Relaxed structures: P63/mmc InSe(0001) on I4/m Ga2Te5(100)

4 cells of InSe(0001) on 1 of Ga2Te5(100), with [1-100] along [001]; the film is strained by −0.4% and −1.6% in the plane and +0.7% along its normal. The learned potential PET-MAD placed the film on the substrate, for up to three pairs of terminations. DFT then relaxed up to 6 Å on each side of the interface, with the rest of the substrate held and the rest of the film rigid, and the same atoms of each slab alone.

The interface (12 Ga, 24 In, 24 Se and 30 Te atoms), relaxed in r2SCAN+rVV10:
90
Lattice="6.8613 0 0 0 8.0161 0 0 0 61.44" pbc="T T F"
Te 6.859 6.47 6.598
Te 3.429 1.285 6.679
Ga 1.668 7.83 8.004
Ga 5.191 7.83 8.006
Te 3.432 3.82 8.282
Te 6.86 1.382 9.391
Te 3.429 6.614 9.602
Te 0 5.334 10.553
Te 3.429 2.45 10.694
Te 0 0 12.041
Ga 1.715 4.008 12.041
Ga 5.146 4.008 12.041
Te 3.431 5.493 13.405
Te 0 2.644 13.526
Te 3.431 1.364 14.564
Te 0 6.531 14.686
Ga 1.715 0 16.049
Ga 5.146 0 16.049
Te 3.431 4.008 16.049
Te 0 1.485 17.413
Te 3.431 6.652 17.534
Te 0 5.372 18.572
Te 3.431 2.523 18.694
Te 0 0 20.057
Ga 1.715 4.008 20.057
Ga 5.146 4.008 20.057
Te 3.431 5.493 21.421
Te 0 2.644 21.542
Te 3.431 1.364 22.58
Te 0 6.531 22.702
Ga 1.715 0 24.065
Ga 5.146 0 24.065
Te 3.431 4.008 24.065
Te 0 1.53 25.443
Te 3.431 6.685 25.557
Te 0 5.412 26.467
Te 3.429 2.594 26.7
Te 6.86 0.16 27.844
Ga 1.762 4.186 28.059
Ga 5.103 4.173 28.058
Te 0.007 2.72 29.405
Te 3.442 5.596 29.416
Se 5.56 0.984 32.474
Se 2.158 3.017 32.473
Se 5.595 5.015 32.467
Se 2.119 7.05 32.486
In 0.999 1.034 33.771
In 4.453 3.01 33.754
In 1.02 5.021 33.764
In 4.431 7.004 33.759
In 1.012 1.012 36.548
In 4.447 3.014 36.541
In 1.017 5.017 36.545
In 4.443 7.019 36.544
Se 5.576 1.009 37.832
Se 2.146 3.013 37.832
Se 5.576 5.017 37.832
Se 2.146 7.021 37.832
Se 1.008 1 40.975
Se 4.439 3.004 40.975
Se 1.008 5.008 40.975
Se 4.439 7.012 40.975
In 5.572 1 42.267
In 2.142 3.004 42.267
In 5.572 5.008 42.267
In 2.142 7.013 42.267
In 5.576 1.006 45.056
In 2.145 3.01 45.056
In 5.576 5.014 45.056
In 2.145 7.019 45.056
Se 1.014 1.007 46.346
Se 4.444 3.011 46.346
Se 1.014 5.015 46.346
Se 4.444 7.019 46.346
Se 5.567 1.014 49.497
Se 2.136 3.018 49.497
Se 5.567 5.022 49.497
Se 2.136 7.026 49.497
In 1.004 1.014 50.784
In 4.435 3.018 50.784
In 1.004 5.022 50.784
In 4.435 7.026 50.784
In 1.01 1.009 53.578
In 4.441 3.013 53.578
In 1.01 5.017 53.578
In 4.441 7.021 53.578
Se 5.575 1.008 54.868
Se 2.144 3.012 54.868
Se 5.575 5.016 54.868
Se 2.144 7.02 54.868

The strained slab of P63/mmc InSe(0001) alone (24 In and 24 Se atoms), relaxed in r2SCAN+rVV10:
48
Lattice="6.8613 0 0 0 8.0161 0 0 0 35.84" pbc="T T F"
Se 5.581 1.006 6.715
Se 2.152 3.009 6.718
Se 5.58 5.013 6.717
Se 2.15 7.017 6.717
In 1.016 1.006 8.009
In 4.448 3.009 8.011
In 1.016 5.013 8.009
In 4.447 7.018 8.009
In 1.01 1.01 10.801
In 4.441 3.013 10.801
In 1.009 5.018 10.801
In 4.44 7.022 10.802
Se 5.574 1.01 12.088
Se 2.143 3.014 12.088
Se 5.574 5.018 12.088
Se 2.143 7.022 12.088
Se 1.006 1.001 15.231
Se 4.436 3.005 15.231
Se 1.006 5.009 15.231
Se 4.436 7.013 15.231
In 5.569 1.001 16.523
In 2.139 3.005 16.523
In 5.569 5.009 16.523
In 2.139 7.013 16.523
In 5.573 1.007 19.312
In 2.143 3.011 19.312
In 5.573 5.015 19.312
In 2.143 7.019 19.312
Se 1.011 1.008 20.602
Se 4.441 3.012 20.602
Se 1.011 5.016 20.602
Se 4.441 7.02 20.602
Se 5.564 1.015 23.753
Se 2.133 3.019 23.753
Se 5.564 5.023 23.753
Se 2.133 7.027 23.753
In 1.002 1.015 25.04
In 4.432 3.019 25.04
In 1.002 5.023 25.04
In 4.432 7.027 25.04
In 1.007 1.01 27.834
In 4.438 3.014 27.834
In 1.007 5.018 27.834
In 4.438 7.022 27.834
Se 5.572 1.008 29.125
Se 2.141 3.013 29.125
Se 5.572 5.016 29.125
Se 2.141 7.021 29.125
